Relaxed structures from a DFT study of Cr on Y's site in YAl3N4 (Cm)

They can include metastable forms and reference structures, such as a clean host or a free molecule. Learned potentials proposed many of the starting structures, and made any amorphous part.

A periodic cell (Al54CrN72Y17, charge -1, atomic moments summing to 3.2 μB), relaxed in r2SCAN:
144
Lattice="-6.4205 -3.2708 -10.0826 -5.9223 -11.4476 0.0128 -11.8446 6.5415 0.0256" pbc="T T T"
Y -12.324 -8.238 -10.065
Y -18.272 -6.524 -10.053
Y -18.25 -3.21 -10.055
Y -18.271 -9.804 -10.046
N -12.191 -13.261 -8.752
N -12.189 -9.899 -8.747
N -18.089 -8.163 -8.707
N -12.191 -6.576 -8.729
N -18.113 -4.873 -8.723
N -12.201 -3.283 -8.724
N -18.117 -1.545 -8.741
N -12.192 -0.003 -8.72
N -18.12 1.818 -8.745
N -15.438 -9.82 -8.596
N -21.303 -8.174 -8.556
N -9.529 -8.188 -8.619
N -15.439 -6.535 -8.595
N -21.371 -4.931 -8.589
N -9.528 -4.905 -8.616
N -15.453 -3.251 -8.601
N -9.525 -1.647 -8.616
N -15.452 0.033 -8.601
Al -10.49 -9.846 -7.995
Al -16.39 -8.177 -7.966
Al -22.353 -6.604 -7.975
Al -10.482 -6.55 -7.991
Al -16.411 -4.891 -7.974
Al -10.49 -3.277 -7.986
Al -16.422 -1.592 -7.983
Al -10.479 -0.011 -7.986
Al -16.438 1.707 -7.993
Al -7.731 -4.845 -7.655
Al -7.727 -1.699 -7.654
Al -13.66 -9.85 -7.628
Al -19.57 -8.169 -7.592
Al -13.671 -6.555 -7.618
Al -19.597 -4.899 -7.61
Al -13.684 -3.27 -7.615
Al -19.592 -1.603 -7.624
Al -13.682 0.009 -7.615
N -13.534 -11.488 -6.65
N -7.622 -6.505 -6.669
N -13.545 -8.202 -6.635
N -19.447 -6.528 -6.612
N -13.558 -4.916 -6.627
N -7.651 -3.271 -6.585
N -19.468 -3.249 -6.636
N -13.563 -1.632 -6.623
N -13.523 1.639 -6.622
N -11.04 -9.823 -6.116
N -16.952 -8.175 -6.094
N -11.05 -6.545 -6.116
N -16.969 -4.893 -6.106
N -11.067 -3.274 -6.118
N -16.975 -1.618 -6.112
N -5.114 -1.647 -6.122
N -11.039 -0.01 -6.111
N -16.973 1.65 -6.105
Al -11.927 -11.465 -5.616
Al -11.93 -8.188 -5.605
Al -17.846 -6.535 -5.579
Al -6.017 -6.521 -5.63
Al -11.946 -4.913 -5.6
Al -17.86 -3.256 -5.595
Al -6.02 -3.267 -5.599
Al -11.947 -1.635 -5.599
Al -11.92 1.633 -5.593
Y -9.104 -9.813 -5.027
Y -15.029 -8.168 -4.998
Y -20.946 -6.534 -5.001
Y -9.109 -6.53 -5.045
Y -15.054 -4.906 -5.001
Y -9.152 -3.269 -5.008
Y -15.06 -1.647 -5
Y -9.1 -0.007 -5.042
Y -15.041 1.637 -5.032
N -8.95 -11.444 -3.668
N -8.98 -8.165 -3.692
N -8.984 -4.912 -3.669
N -8.979 -1.627 -3.668
N -14.901 0.005 -3.675
N -8.973 1.626 -3.686
N -14.893 3.267 -3.676
N -12.237 -8.176 -3.552
N -18.152 -6.545 -3.553
N -14.923 -6.529 -3.639
N -6.313 -6.53 -3.579
N -12.241 -4.908 -3.552
N -18.159 -3.258 -3.561
N -14.928 -3.282 -3.641
N -6.304 -3.265 -3.551
N -12.24 -1.643 -3.552
N -6.303 -0.002 -3.571
N -12.225 1.629 -3.558
Al -7.273 -8.169 -2.944
Al -13.213 -6.535 -2.911
Al -19.08 -4.903 -2.883
Al -7.274 -4.902 -2.935
Al -13.218 -3.279 -2.914
Al -7.27 -1.635 -2.935
Al -13.199 0 -2.929
Al -7.269 1.632 -2.94
Al -13.189 3.269 -2.928
Al -10.451 -8.179 -2.568
Al -10.467 -4.913 -2.562
Al -4.521 -3.263 -2.578
Al -10.466 -1.633 -2.563
Al -16.386 0.006 -2.559
Al -4.525 0.001 -2.592
Al -10.458 1.633 -2.571
Al -16.418 -6.528 -2.517
Al -16.423 -3.282 -2.518
N -10.305 -9.822 -1.588
N -10.347 -6.547 -1.573
N -4.413 -4.899 -1.6
N -10.342 -3.272 -1.577
N -16.258 -1.617 -1.582
N -4.381 -1.62 -1.597
N -10.331 -0.002 -1.583
N -10.328 3.255 -1.594
N -16.359 -4.904 -1.514
N -7.84 -8.17 -1.08
N -7.839 -4.907 -1.065
N -7.826 -1.634 -1.062
N -13.757 -0.001 -1.061
N -1.818 0.001 -1.065
N -7.823 1.638 -1.068
N -13.759 3.266 -1.066
N -13.782 -6.525 -1.047
N -13.785 -3.283 -1.05
Al -8.673 -9.834 -0.557
Al -8.721 -6.551 -0.553
Al -8.722 -3.271 -0.551
Al -2.749 -1.612 -0.569
Al -8.718 0.003 -0.554
Al -8.729 3.273 -0.557
Al -14.714 -4.903 -0.505
Al -14.655 -1.632 -0.547
Al -14.64 1.643 -0.549
Cr -17.792 -4.902 -0.052
Y -5.906 -8.336 0.006
Y -5.883 -1.658 0.012
Y -5.883 1.631 0.011
Y -11.825 3.433 0.014

A periodic cell (Al54CrN72Y17, atomic moments summing to 2.5 μB), relaxed in r2SCAN:
144
Lattice="-6.4205 -3.2708 -10.0826 -5.9223 -11.4476 0.0128 -11.8446 6.5415 0.0256" pbc="T T T"
Y -12.32 -11.577 -10.056
Y -18.278 -9.805 -10.052
Y -12.324 -8.228 -10.065
Y -18.238 0.133 -10.05
N -12.209 -13.321 -8.782
N -18.138 1.877 -8.775
N -12.187 -9.891 -8.741
N -18.097 -8.165 -8.71
N -12.19 -6.57 -8.728
N -18.124 -4.881 -8.723
N -12.205 -3.281 -8.73
N -18.118 -1.555 -8.738
N -12.201 -0.003 -8.725
N -15.44 -9.821 -8.596
N -21.313 -8.174 -8.562
N -9.529 -8.187 -8.618
N -15.442 -6.537 -8.597
N -21.393 -4.937 -8.591
N -9.526 -4.901 -8.615
N -15.457 -3.255 -8.604
N -9.525 -1.648 -8.617
N -15.476 0.037 -8.607
Al -10.486 -9.837 -7.987
Al -16.396 -8.177 -7.97
Al -22.34 -6.609 -7.971
Al -10.485 -6.55 -7.987
Al -16.416 -4.897 -7.978
Al -10.501 -3.276 -7.984
Al -16.419 -1.604 -7.98
Al -10.489 -0.006 -7.988
Al -16.426 1.712 -7.992
Al -7.753 -4.835 -7.652
Al -7.751 -1.707 -7.651
Al -13.667 -9.843 -7.628
Al -19.569 -8.17 -7.588
Al -13.674 -6.553 -7.619
Al -19.604 -4.903 -7.607
Al -13.687 -3.272 -7.618
Al -19.598 -1.608 -7.624
Al -13.689 0.009 -7.616
N -13.525 -11.496 -6.671
N -7.612 -6.496 -6.691
N -13.544 -8.202 -6.631
N -19.462 -6.531 -6.605
N -13.558 -4.916 -6.628
N -7.654 -3.27 -6.586
N -19.478 -3.249 -6.632
N -13.571 -1.632 -6.628
N -13.534 1.637 -6.623
N -11.036 -9.823 -6.111
N -16.96 -8.177 -6.098
N -11.043 -6.546 -6.112
N -16.975 -4.895 -6.108
N -11.072 -3.274 -6.12
N -16.976 -1.621 -6.113
N -5.117 -1.647 -6.14
N -11.042 -0.011 -6.114
N -16.978 1.654 -6.126
Al -11.925 -11.463 -5.621
Al -11.928 -8.187 -5.6
Al -17.851 -6.538 -5.583
Al -11.946 -4.915 -5.6
Al -17.862 -3.258 -5.6
Al -6.023 -3.265 -5.598
Al -11.952 -1.636 -5.603
Al -17.857 0.02 -5.612
Al -11.926 1.63 -5.595
Y -9.098 -0.004 -5.053
Y -9.104 -9.819 -5.011
Y -15.036 -8.164 -5.001
Y -20.954 -6.531 -4.988
Y -9.097 -6.533 -5.049
Y -15.056 -4.908 -5.01
Y -9.16 -3.269 -5.005
Y -15.06 -1.652 -4.998
Y -15.049 1.636 -5.028
N -8.972 -8.164 -3.688
N -8.983 -4.915 -3.672
N -8.981 -1.621 -3.675
N -14.907 0.001 -3.674
N -8.976 1.628 -3.691
N -14.888 3.267 -3.672
N -8.928 -11.447 -3.638
N -14.929 -6.524 -3.634
N -6.311 -6.526 -3.585
N -12.243 -4.91 -3.55
N -18.152 -3.258 -3.557
N -14.937 -3.293 -3.634
N -6.297 -3.261 -3.553
N -12.248 -1.647 -3.554
N -6.295 -0.002 -3.572
N -12.228 1.626 -3.559
N -12.234 -8.177 -3.545
N -18.144 -6.548 -3.549
Al -7.266 -8.163 -2.942
Al -13.213 -6.534 -2.913
Al -19.054 -4.905 -2.885
Al -7.274 -4.899 -2.936
Al -13.22 -3.284 -2.916
Al -7.273 -1.633 -2.938
Al -13.202 -0.004 -2.931
Al -7.273 1.635 -2.944
Al -13.184 3.263 -2.926
Al -10.444 -8.18 -2.564
Al -10.466 -4.916 -2.562
Al -4.514 -3.26 -2.573
Al -10.468 -1.633 -2.568
Al -16.389 0.011 -2.56
Al -4.52 0.001 -2.586
Al -10.462 1.627 -2.576
Al -16.422 -6.54 -2.532
Al -16.429 -3.272 -2.533
N -10.278 -9.828 -1.578
N -10.342 -6.55 -1.57
N -4.409 -4.895 -1.597
N -10.344 -3.273 -1.582
N -16.278 -1.619 -1.574
N -4.354 -1.613 -1.585
N -10.334 -0.003 -1.585
N -10.346 3.255 -1.589
N -16.422 -4.906 -1.471
N -7.818 -8.171 -1.069
N -7.836 -4.906 -1.066
N -13.802 -3.289 -1.051
N -7.825 -1.634 -1.066
N -13.761 -0.006 -1.06
N -7.826 1.641 -1.071
N -13.739 3.266 -1.054
N -13.799 -6.52 -1.049
N -1.716 0.002 -1.019
Al -8.719 -6.548 -0.55
Al -8.724 -3.271 -0.554
Al -8.719 0.002 -0.557
Al -8.734 3.271 -0.561
Al -8.663 -9.827 -0.537
Al -14.712 -4.904 -0.498
Al -14.661 -1.633 -0.548
Al -2.739 -1.618 -0.547
Al -14.638 1.64 -0.544
Cr -17.752 -4.902 0.013
Y -11.856 -3.258 0.023
Y -5.883 -1.656 0.008
Y -11.829 0.051 0.025
Y -5.883 1.63 0.003

A periodic cell (Al54CrN72Y17, charge +2, atomic moments summing to 0.9 μB), relaxed in r2SCAN:
144
Lattice="-6.4205 -3.2708 -10.0826 -5.9223 -11.4476 0.0128 -11.8446 6.5415 0.0256" pbc="T T T"
Y -12.317 -11.524 -10.053
Y -18.23 0.077 -10.047
N -12.21 -13.396 -8.903
N -18.137 1.949 -8.896
N -12.185 -9.861 -8.747
N -18.103 -8.161 -8.711
N -12.195 -6.559 -8.729
N -18.13 -4.891 -8.709
N -12.209 -3.28 -8.737
N -18.112 -1.586 -8.737
N -12.206 -0.002 -8.733
N -15.446 -9.811 -8.606
N -9.527 -8.187 -8.623
N -15.444 -6.535 -8.607
N -21.406 -4.935 -8.597
N -9.527 -4.906 -8.629
N -15.455 -3.263 -8.613
N -9.529 -1.639 -8.632
N -15.487 0.031 -8.619
N -21.299 -8.174 -8.55
Al -10.486 -9.819 -7.985
Al -16.397 -8.167 -7.973
Al -22.27 -6.598 -7.984
Al -10.497 -6.56 -7.985
Al -16.413 -4.902 -7.978
Al -10.519 -3.276 -7.988
Al -16.409 -1.63 -7.98
Al -10.502 0.013 -7.99
Al -16.353 1.696 -8.007
Al -7.796 -4.848 -7.681
Al -7.798 -1.695 -7.682
Al -13.677 -9.82 -7.646
Al -19.546 -8.169 -7.562
Al -13.68 -6.547 -7.62
Al -19.598 -4.9 -7.589
Al -13.689 -3.277 -7.621
Al -19.603 -1.624 -7.636
Al -13.678 0 -7.61
N -13.51 -11.509 -6.73
N -7.592 -6.481 -6.744
N -7.62 -3.27 -6.675
N -13.552 -8.199 -6.627
N -19.478 -6.527 -6.577
N -13.558 -4.915 -6.622
N -19.486 -3.244 -6.61
N -13.57 -1.638 -6.63
N -13.542 1.63 -6.619
N -5.122 -1.645 -6.208
N -16.98 1.654 -6.196
N -11.034 -9.822 -6.117
N -16.968 -8.172 -6.095
N -11.034 -6.548 -6.112
N -16.974 -4.896 -6.1
N -11.055 -3.276 -6.123
N -16.964 -1.625 -6.112
N -11.039 -0.008 -6.117
Al -11.923 -11.458 -5.655
Al -11.93 -8.184 -5.6
Al -17.85 -6.534 -5.58
Al -11.941 -4.916 -5.599
Al -17.854 -3.258 -5.603
Al -6.01 -3.265 -5.645
Al -11.946 -1.638 -5.605
Al -17.846 0.016 -5.641
Al -11.928 1.628 -5.59
Y -9.076 -6.539 -5.07
Y -9.085 0.005 -5.082
Y -9.137 -13.056 -5
Y -9.113 -9.835 -4.991
Y -15.041 -8.143 -4.995
Y -15.054 -4.909 -5.001
Y -9.125 -3.268 -5.044
Y -15.045 -1.669 -4.988
Y -15.06 1.636 -5.034
N -8.967 -8.164 -3.694
N -8.986 -4.912 -3.706
N -8.982 -1.619 -3.714
N -14.909 -0.001 -3.683
N -8.977 1.631 -3.708
N -14.882 3.274 -3.684
N -8.893 -11.452 -3.585
N -14.95 -6.508 -3.596
N -6.309 -6.523 -3.611
N -12.255 -4.91 -3.551
N -14.96 -3.311 -3.593
N -6.288 -3.258 -3.601
N -12.261 -1.654 -3.562
N -6.277 -0.004 -3.594
N -12.229 1.626 -3.561
N -12.238 -8.173 -3.544
N -18.124 -6.541 -3.51
N -18.136 -3.262 -3.521
Al -7.277 -4.895 -2.96
Al -7.276 -1.631 -2.966
Al -7.274 1.636 -2.958
Al -7.265 -8.152 -2.946
Al -13.215 -6.527 -2.905
Al -19.017 -4.906 -2.904
Al -13.221 -3.291 -2.908
Al -13.201 -0.007 -2.937
Al -13.183 3.253 -2.93
Al -10.447 -8.168 -2.573
Al -10.466 -4.912 -2.583
Al -4.513 -3.259 -2.587
Al -10.468 -1.641 -2.593
Al -16.392 0.026 -2.575
Al -4.516 0.003 -2.572
Al -10.461 1.607 -2.59
Al -16.426 -6.587 -2.509
Al -16.437 -3.225 -2.511
N -10.261 -9.824 -1.573
N -10.341 -6.544 -1.582
N -4.406 -4.888 -1.608
N -10.346 -3.273 -1.6
N -16.289 -1.593 -1.557
N -4.34 -1.615 -1.578
N -10.332 -0.015 -1.603
N -10.354 3.228 -1.574
N -16.491 -4.904 -1.306
N -7.802 -8.152 -1.068
N -7.833 -4.899 -1.091
N -7.823 -1.636 -1.097
N -13.757 -0.009 -1.063
N -7.827 1.637 -1.086
N -13.723 3.254 -1.051
N -13.816 -6.515 -1.035
N -13.818 -3.294 -1.034
N -1.64 0.003 -0.907
Al -8.723 -6.525 -0.561
Al -8.726 -3.267 -0.575
Al -8.719 -0.006 -0.575
Al -8.728 3.256 -0.561
Al -8.682 -9.766 -0.517
Al -2.758 -1.677 -0.524
Al -14.656 -1.622 -0.543
Al -14.639 1.626 -0.547
Al -14.672 -4.903 -0.441
Y -11.852 -6.53 0.026
Y -5.909 -4.929 0.002
Y -11.845 -3.256 0.018
Y -5.9 -1.652 0
Y -11.819 0.021 0.016
Cr -0.016 0.002 -0.01
Y -5.893 1.631 -0.004

A periodic cell (Al27CrN36Y8, charge +3), relaxed in HSE06:
72
Lattice="0 -9.8123 0 9.1326 0 5.0285 -8.6343 -4.9061 5.0669" pbc="T T T"
N 0.094 -8.525 1.086
N 0.095 -1.286 1.088
N 0.141 -4.906 1.279
Al 1.944 -8.233 2.06
Al 1.84 -4.904 2.062
Al 1.943 -1.575 2.06
Al -1.418 -11.394 2.414
Al -1.42 -8.231 2.415
Al -1.354 -4.908 2.38
N -1.197 -6.587 3.34
N -1.193 -3.227 3.339
N -1.207 -9.812 3.39
N 4.709 -4.908 3.426
N 4.782 -8.192 3.487
N 4.779 -1.625 3.486
N 1.296 -8.185 3.85
N 1.286 -4.903 3.92
N 1.296 -1.62 3.851
N -4.629 -9.808 3.967
N -4.66 -6.505 4.012
N -4.657 -3.3 4.012
N 7.547 -9.809 4.175
Al 0.404 -9.809 4.422
Al 0.418 -6.547 4.38
Al 0.419 -3.259 4.38
Al -5.521 -11.442 4.484
Al -5.523 -8.177 4.484
Al 6.343 -8.086 4.543
Al 6.329 -4.904 4.458
Al 6.341 -1.722 4.542
Al -5.517 -4.902 4.612
Y -2.69 -9.815 5.046
Y 3.206 -8.149 5.044
Y -2.669 -6.516 5.044
Y 3.2 -4.904 5.046
Y -2.667 -3.297 5.043
Y 3.206 -1.667 5.044
Y -8.604 -11.496 5.065
Y -8.605 -8.126 5.066
N -2.57 -11.472 6.373
N 3.319 -9.813 6.35
N -2.572 -8.156 6.372
N 3.294 -6.512 6.444
N 3.295 -3.301 6.446
N -5.865 -11.478 6.51
N 0.095 -9.81 6.462
N 5.993 -8.165 6.499
N -5.866 -8.141 6.509
N 0.131 -6.551 6.502
N -2.465 -4.907 6.472
N 5.991 -4.904 6.495
N 0.131 -3.259 6.502
N 5.993 -1.643 6.497
N -5.721 -4.903 6.58
Al -0.864 -11.436 7.128
Al 5.009 -9.811 7.123
Al -0.866 -8.186 7.127
Al -0.733 -4.904 7.087
Al 5.019 -6.504 7.16
Al 5.021 -3.305 7.16
Al 1.815 -13.009 7.512
Al -4.018 -11.46 7.52
Al 1.849 -9.815 7.479
Al -4.02 -8.169 7.52
Al 1.815 -6.622 7.511
Al -3.964 -4.908 7.559
N 1.979 -11.422 8.496
N 1.976 -8.208 8.496
N 1.741 -4.905 8.835
N -1.386 -11.429 9.017
N -1.387 -8.189 9.016
Cr 0.459 -4.906 10.073

A periodic cell (Al27CrN36Y8, charge +2, net moment 1 μB), relaxed in HSE06:
72
Lattice="0 -9.8123 0 9.1326 0 5.0285 -8.6343 -4.9061 5.0669" pbc="T T T"
N 0.112 -8.493 1.134
N 0.111 -1.316 1.135
N 0.142 -4.905 1.28
Al 1.902 -8.236 2.046
Al 1.902 -1.572 2.047
Al 1.843 -4.904 2.063
Al -1.391 -11.391 2.403
Al -1.391 -8.234 2.403
Al -1.347 -4.907 2.389
N -1.194 -6.583 3.348
N -1.192 -3.23 3.348
N -1.21 -9.813 3.408
N 4.71 -4.908 3.425
N 4.778 -8.193 3.48
N 4.776 -1.622 3.479
N 1.295 -8.184 3.867
N 1.288 -4.903 3.925
N 1.296 -1.623 3.868
N -4.632 -9.809 3.968
N -4.656 -6.51 4.005
N -4.655 -3.297 4.005
N 7.493 -9.809 4.131
Al 0.405 -9.81 4.431
Al 0.415 -6.547 4.4
Al 0.415 -3.26 4.401
Al -5.524 -11.444 4.484
Al -5.525 -8.176 4.485
Al 6.366 -8.128 4.519
Al 6.333 -4.904 4.455
Al 6.365 -1.68 4.518
Al -5.54 -4.904 4.585
Y -2.696 -9.814 5.048
Y 3.212 -8.154 5.042
Y -2.669 -6.517 5.041
Y 3.205 -4.906 5.047
Y -2.67 -3.297 5.04
Y 3.212 -1.657 5.043
Y -8.607 -11.504 5.067
Y -8.607 -8.118 5.069
N -2.57 -11.471 6.374
N 3.324 -9.812 6.354
N -2.571 -8.157 6.374
N 3.299 -6.515 6.438
N 3.299 -3.297 6.439
N -5.86 -11.476 6.515
N 0.095 -9.811 6.471
N 5.997 -8.167 6.5
N -5.861 -8.143 6.515
N 0.123 -6.548 6.504
N -2.481 -4.907 6.459
N 5.997 -4.904 6.495
N 0.124 -3.262 6.504
N 5.997 -1.641 6.497
N -5.735 -4.904 6.568
Al -0.862 -11.441 7.13
Al 5.02 -9.81 7.122
Al -0.862 -8.182 7.13
Al -0.757 -4.905 7.128
Al 5.026 -6.514 7.152
Al 5.026 -3.295 7.152
Al 1.822 -13.044 7.53
Al -4.023 -11.464 7.519
Al 1.854 -9.815 7.484
Al -4.024 -8.164 7.519
Al 1.821 -6.585 7.53
Al -3.983 -4.907 7.547
N 1.98 -11.427 8.495
N 1.978 -8.202 8.495
N 1.761 -4.908 8.755
N -1.389 -11.432 9.015
N -1.389 -8.187 9.015
Cr 0.47 -4.906 10.077

A periodic cell (Al27CrN36Y8, charge +1, net moment 2 μB), relaxed in HSE06:
72
Lattice="0 -9.8123 0 9.1326 0 5.0285 -8.6343 -4.9061 5.0669" pbc="T T T"
Cr -0.01 -9.814 0.009
N 0.121 -8.42 1.165
N 0.121 -1.393 1.166
N 0.146 -4.906 1.289
Al 1.863 -8.238 2.041
Al 1.863 -1.572 2.041
Al 1.844 -4.904 2.069
Al -1.357 -8.235 2.401
Al -1.337 -4.907 2.402
Al -1.356 -1.577 2.402
N -1.221 -9.811 3.436
N -1.19 -6.577 3.361
N 4.708 -4.907 3.42
N -1.191 -3.235 3.361
N 4.767 -8.194 3.471
N 4.767 -1.62 3.471
N 1.293 -8.185 3.887
N 1.289 -4.904 3.935
N 1.292 -1.623 3.887
N -4.642 -9.81 3.967
N -4.644 -6.515 3.997
N -4.645 -3.292 3.996
Al 0.396 -9.81 4.447
Al 0.412 -6.548 4.423
Al 0.411 -3.26 4.423
Al -5.527 -11.45 4.481
Al -5.526 -8.171 4.481
Al 6.374 -8.162 4.499
Al 6.328 -4.904 4.451
Al 6.374 -1.647 4.5
Al -5.55 -4.904 4.561
Y 3.215 -8.154 5.043
Y -2.668 -6.526 5.043
Y 3.211 -4.906 5.043
Y -2.67 -3.287 5.042
Y 3.214 -1.658 5.043
Y -2.71 -9.814 5.053
N -2.571 -11.468 6.379
N 3.334 -9.813 6.355
N -2.571 -8.159 6.379
N 3.308 -6.514 6.431
N -2.498 -4.906 6.444
N 3.308 -3.299 6.431
N -5.855 -11.474 6.519
N 0.097 -9.811 6.485
N 6.006 -8.173 6.501
N -5.854 -8.147 6.519
N 0.117 -6.544 6.498
N 6.005 -4.904 6.495
N 0.118 -3.267 6.498
N 6.007 -1.635 6.501
N -5.749 -4.905 6.561
Al -0.86 -11.447 7.127
Al 5.033 -9.811 7.123
Al -0.86 -8.176 7.128
Al 5.037 -6.525 7.145
Al 5.036 -3.284 7.143
Al -0.782 -4.905 7.168
Al -4.031 -11.468 7.516
Al 1.863 -9.813 7.485
Al -4.031 -8.158 7.516
Al 1.827 -6.552 7.536
Al -4 -4.907 7.532
Al 1.827 -3.261 7.536
N 1.986 -11.435 8.487
N 1.986 -8.192 8.486
N 1.805 -4.907 8.706
N -1.401 -11.435 9.007
N -1.401 -8.184 9.008
N -1.186 -4.903 9.144
Y 0.517 -11.488 10.082
Y 0.518 -8.134 10.082

A periodic cell (Al27CrN36Y8, net moment 3 μB), relaxed in HSE06:
72
Lattice="0 -9.8123 0 9.1326 0 5.0285 -8.6343 -4.9061 5.0669" pbc="T T T"
N 0.123 -8.394 1.258
N 0.146 -4.906 1.279
N 0.123 -1.416 1.258
Al 1.831 -8.243 2.059
Al 1.84 -4.905 2.064
Al 1.831 -1.566 2.059
Al -1.332 -11.386 2.42
Al -1.333 -8.239 2.42
Al -1.325 -4.907 2.408
N -1.194 -6.565 3.382
N 4.714 -4.907 3.424
N -1.193 -3.248 3.381
N -1.231 -9.813 3.48
N 4.765 -8.198 3.458
N 4.765 -1.617 3.457
N 1.301 -8.186 3.931
N 1.29 -4.904 3.935
N 1.301 -1.622 3.932
N -4.649 -9.809 3.969
N -4.647 -6.52 3.983
N -4.647 -3.287 3.982
Al 0.409 -6.549 4.436
Al 0.409 -3.259 4.436
Al -5.533 -11.453 4.479
Al 0.397 -9.81 4.474
Al -5.534 -8.167 4.479
Al 6.385 -8.189 4.48
Al -5.576 -4.904 4.522
Al 6.342 -4.904 4.451
Al 6.385 -1.62 4.479
Y 3.229 -8.166 5.041
Y -2.681 -6.532 5.032
Y 3.213 -4.906 5.038
Y -2.68 -3.281 5.032
Y 3.231 -1.644 5.04
Y -8.613 -11.53 5.076
Y -2.73 -9.813 5.069
Y -8.613 -8.094 5.076
N -2.571 -11.469 6.387
N 3.337 -9.812 6.371
N -2.571 -8.158 6.387
N 3.327 -6.525 6.407
N -2.52 -4.906 6.406
N 3.327 -3.286 6.407
N -5.849 -11.472 6.524
N 0.095 -9.811 6.506
N 6.014 -8.18 6.502
N -5.85 -8.149 6.524
N 0.107 -6.548 6.486
N -5.761 -4.904 6.549
N 6.013 -4.904 6.494
N 0.108 -3.261 6.486
N 6.014 -1.628 6.5
Al -0.86 -11.449 7.136
Al 5.043 -9.81 7.125
Al -0.86 -8.174 7.136
Al 5.047 -6.532 7.133
Al 5.047 -3.277 7.133
Al -0.803 -4.905 7.152
Al -4.035 -11.471 7.518
Al 1.863 -9.814 7.501
Al -4.036 -8.157 7.518
Al 1.835 -6.537 7.514
Al -4.011 -4.907 7.511
Al 1.835 -3.277 7.514
N 1.985 -11.447 8.483
N 1.984 -8.18 8.483
N 1.839 -4.907 8.582
N -1.401 -11.443 9.013
N -1.4 -8.176 9.013
N -1.228 -4.904 9.06
Cr 0.493 -4.906 10.063

A periodic cell (Al27CrN36Y8, charge -1, net moment 4 μB), relaxed in HSE06:
72
Lattice="0 -9.8123 0 9.1326 0 5.0285 -8.6343 -4.9061 5.0669" pbc="T T T"
N 0.141 -8.308 1.299
N 0.141 -4.907 1.277
N 0.138 -1.503 1.299
Al 1.821 -8.23 2.059
Al 1.832 -4.905 2.057
Al 1.82 -1.579 2.059
Al -1.309 -8.225 2.42
Al -1.314 -4.908 2.416
Al -1.311 -1.589 2.42
N 4.745 -8.19 3.449
N -1.202 -6.555 3.408
N 4.71 -4.909 3.428
N -1.202 -3.259 3.407
N 4.744 -1.627 3.447
N -1.226 -9.813 3.48
N 1.288 -4.904 3.937
N -4.64 -9.808 3.966
N 1.301 -8.184 3.954
N -4.639 -6.525 3.979
N -4.638 -3.28 3.979
N 1.301 -1.625 3.954
Al 0.404 -6.548 4.449
Al 0.404 -3.26 4.448
Al -5.527 -11.451 4.478
Al 0.398 -9.81 4.478
Al -5.529 -8.168 4.478
Al 6.378 -8.196 4.463
Al -5.579 -4.903 4.513
Al 6.34 -4.905 4.452
Al 6.378 -1.614 4.462
Y 3.23 -8.163 5.042
Y -2.689 -6.536 5.038
Y 3.21 -4.904 5.039
Y -2.688 -3.279 5.038
Y 3.23 -1.645 5.042
Y -8.615 -11.546 5.063
Y -2.723 -9.813 5.064
Y -8.617 -8.079 5.064
N -2.571 -11.462 6.39
N 3.35 -9.81 6.37
N -2.571 -8.165 6.39
N 3.339 -6.527 6.398
N -2.537 -4.907 6.395
N 3.338 -3.281 6.397
N -5.831 -11.46 6.521
N 0.098 -9.811 6.515
N -5.832 -8.161 6.521
N 6.018 -8.178 6.504
N 0.103 -6.545 6.494
N 6.018 -4.904 6.498
N 0.103 -3.265 6.494
N 6.018 -1.63 6.503
N -5.765 -4.905 6.552
Al -0.861 -11.451 7.14
Al 5.057 -9.809 7.122
Al -0.861 -8.172 7.14
Al 5.054 -6.535 7.131
Al 5.054 -3.272 7.13
Al -0.827 -4.905 7.169
Al -4.042 -11.465 7.515
Al 1.876 -9.812 7.502
Al -4.042 -8.163 7.515
Al 1.848 -6.525 7.527
Al -4.021 -4.908 7.51
Al 1.848 -3.287 7.527
N 2.004 -11.444 8.474
N 2.002 -8.181 8.474
N 1.91 -4.904 8.532
N -1.416 -11.442 9.008
N -1.417 -8.179 9.008
N -1.334 -4.905 9.026
Cr 0.47 -4.909 10.004

A periodic cell (Al27CrN36Y8, charge -3, net moment 4 μB), relaxed in HSE06:
72
Lattice="0 -9.8123 0 9.1326 0 5.0285 -8.6343 -4.9061 5.0669" pbc="T T T"
N 0.14 -8.333 1.302
N 0.143 -4.906 1.259
N 0.153 -1.471 1.293
N 3.011 -9.814 1.754
Al 1.83 -8.271 2.046
Al 1.822 -4.905 2.065
Al 1.836 -1.54 2.054
Al -1.313 -8.241 2.402
Al -1.325 -4.907 2.392
Al -1.303 -1.568 2.396
N -1.217 -6.554 3.364
N -1.208 -3.255 3.357
N -1.23 -9.814 3.495
N 4.808 -8.141 3.502
N 4.677 -4.909 3.493
N 4.804 -1.68 3.505
N -4.696 -9.805 3.94
N 1.304 -8.194 3.931
N 1.281 -4.905 3.945
N 1.306 -1.615 3.937
N -4.547 -13.082 4.044
N -4.572 -6.518 4.044
N 7.277 -9.81 4.052
Al 0.381 -6.587 4.405
Al 0.385 -3.223 4.407
Al -5.532 -11.493 4.466
Al 0.397 -9.81 4.478
Al 6.422 -8.203 4.513
Al -5.534 -8.125 4.466
Al 6.341 -4.905 4.482
Al 6.42 -1.606 4.512
Al -5.573 -4.884 4.78
Y -2.786 -9.818 5.024
Y 3.236 -8.16 5.009
Y 3.237 -1.654 5.019
Y -8.572 -11.576 5.06
Y -8.576 -8.047 5.063
Y -2.59 -6.524 5.115
Y 3.178 -4.905 5.121
Y -2.571 -3.292 5.12
N -0.004 -12.9 6.323
N 3.346 -9.811 6.33
N -0.005 -6.732 6.317
N -2.622 -11.408 6.41
N -2.626 -8.223 6.405
N 3.344 -6.566 6.43
N 3.347 -3.251 6.441
N -5.84 -11.456 6.532
N 0.093 -9.813 6.51
N -5.842 -8.164 6.532
N 6.013 -8.177 6.541
N -2.437 -4.913 6.485
N 6.003 -4.904 6.505
N 6.017 -1.628 6.538
Al -0.895 -11.398 7.121
Al 5.041 -9.808 7.11
Al -0.899 -8.228 7.118
Al 5.055 -6.537 7.191
Al 5.064 -3.268 7.193
Al -0.628 -4.91 7.269
Al 1.724 -6.594 7.393
Al 1.729 -3.234 7.41
Al -4.062 -11.45 7.546
Al 1.874 -9.812 7.479
Al -4.063 -8.182 7.547
Al -3.886 -4.911 7.639
N 1.202 -4.918 7.866
N 2.001 -11.439 8.43
N 1.997 -8.184 8.434
N -1.387 -11.424 9.022
N -1.388 -8.195 9.019
Cr 0.845 -4.886 9.872
